Relaxed structures from a DFT study of a free-standing (111) film of 4 cation layers cut from polar orthorhombic (Pca21) ZrO2; polar axis c, bare

They can include metastable forms, forms that only their symmetry keeps from distorting, and reference structures, such as a clean host or a free molecule. Many lattices were held, and may come from another functional. Learned potentials proposed many of the starting structures, and made any amorphous part.

A film (32 O and 16 Zr atoms), relaxed in r2SCAN+rVV10:
48
Lattice="7.1749 0 0 3.5716 6.3778 0 0 0 25.1" pbc="T T F"
O 8.816 5.25 6.986
O 4.735 6.282 7.171
O 3.525 2.553 7.277
O 7.099 2.532 7.656
Zr 3.383 4.974 7.924
Zr 1.83 1.578 8.021
Zr 5.174 1.875 8.28
Zr 7.37 4.585 8.26
O 3.554 0.307 8.714
O 5.272 4.045 8.723
O 9.084 3.692 8.993
O 6.412 0.174 9.162
O 1.585 1.386 10.058
O 4.623 2.098 10.176
O 7.222 4.645 10.388
Zr 3.487 0.437 10.915
O 3.418 4.534 11.006
Zr 8.891 3.338 11.115
Zr 5.405 3.785 11.086
Zr 7.161 0.268 11.17
O 6.971 2.319 11.678
O 5.433 5.814 11.775
O 5.195 0.088 11.879
O 2.887 2.051 12.211
O 8.263 4.048 12.988
O 5.175 3.505 13.097
O 7.232 0.277 13.362
Zr 7.049 2.48 13.894
O 3.382 0.134 14.015
Zr 8.957 5.723 13.98
Zr 5.228 5.446 14.146
Zr 3.596 2.308 14.213
O 3.341 4.337 14.679
O 5.438 1.435 14.755
O 1.59 2.071 14.88
O 6.505 4.062 15.176
O 8.673 5.517 15.995
O 4.676 6.074 15.995
O 3.631 2.31 16.368
Zr 1.776 1.472 16.925
Zr 5.216 0.909 17.014
O 6.917 2.11 17.008
Zr 3.409 4.557 17.022
Zr 6.998 4.311 17.142
O 3.296 0.113 17.677
O 8.877 3.471 17.703
O 5.164 4.066 17.862
O 9.971 6.1 18.114

A film (32 O and 16 Zr atoms), relaxed in r2SCAN+rVV10:
48
Lattice="7.1749 0 0 3.5716 6.3778 0 0 0 25" pbc="T T F"
O 4.605 6.376 6.986
O 8.695 5.791 7.106
O 3.521 2.428 7.193
O 6.924 2.551 7.619
Zr 3.452 4.993 7.897
Zr 5.123 1.388 7.992
Zr 1.758 1.612 7.955
Zr 7.243 4.606 8.204
O 3.34 0.257 8.722
O 9.03 3.727 8.745
O 5.182 4.376 8.764
O 6.525 0.116 9.143
O 4.705 2.017 9.909
O 1.547 1.483 10.004
O 7.214 4.573 10.295
Zr 3.463 0.469 10.873
Zr 5.349 3.703 10.926
O 3.382 4.49 10.923
Zr 8.858 3.376 11.014
Zr 7.178 0.272 11.119
O 6.94 2.296 11.639
O 5.419 5.788 11.655
O 5.19 0.046 11.769
O 2.937 2.07 12.089
O 8.277 4.02 12.904
O 5.156 3.509 12.994
O 7.221 0.253 13.291
Zr 7.03 2.475 13.813
O 3.375 0.124 13.874
Zr 8.943 5.709 13.89
Zr 5.225 5.426 14.035
Zr 3.59 2.313 14.116
O 3.333 4.329 14.606
O 5.418 1.427 14.657
O 1.59 2.049 14.773
O 6.508 4.064 15.077
O 8.659 5.521 15.904
O 4.696 6.053 15.903
O 3.621 2.299 16.276
Zr 1.768 1.46 16.824
Zr 5.209 0.909 16.925
O 6.914 2.105 16.885
Zr 3.409 4.55 16.93
Zr 6.993 4.314 17.048
O 3.293 0.107 17.596
O 8.867 3.47 17.605
O 5.16 4.044 17.771
O 9.979 6.103 18.014

A film (32 O and 16 Zr atoms), relaxed in r2SCAN+rVV10:
48
Lattice="7.1749 0 0 3.5716 6.3778 0 0 0 25.1" pbc="T T F"
O 4.583 6.14 6.978
O 3.81 2.744 7.231
O 8.702 5.721 7.316
O 6.827 2.545 7.664
Zr 3.473 4.7 7.907
Zr 5.017 1.388 8.067
Zr 1.261 1.305 8.214
Zr 7.231 4.588 8.313
O 3.248 0.297 8.761
O 8.968 3.562 8.825
O 5.191 4.434 8.979
O 6.807 0.256 9.113
O 4.72 1.983 9.995
O 1.557 1.439 10.248
O 7.248 4.612 10.4
Zr 3.446 0.473 10.962
Zr 5.351 3.708 11.034
O 3.353 4.512 10.962
Zr 8.856 3.367 11.122
Zr 7.173 0.254 11.231
O 6.911 2.317 11.732
O 5.418 5.763 11.789
O 5.19 0.051 11.854
O 2.993 2.1 12.192
O 8.281 4.026 13.007
O 5.149 3.527 13.115
O 7.217 0.271 13.39
Zr 7.022 2.493 13.913
O 3.375 0.14 13.979
Zr 8.935 5.724 13.994
Zr 5.223 5.439 14.145
Zr 3.591 2.331 14.225
O 3.326 4.348 14.711
O 5.418 1.44 14.764
O 1.584 2.063 14.873
O 6.509 4.08 15.184
O 8.654 5.535 16.006
O 4.685 6.071 16.01
O 3.618 2.316 16.383
Zr 1.762 1.478 16.925
Zr 5.204 0.924 17.028
O 6.908 2.12 16.996
Zr 3.401 4.567 17.033
Zr 6.987 4.33 17.157
O 3.287 0.121 17.695
O 8.861 3.485 17.707
O 5.154 4.062 17.874
O 9.966 6.115 18.122
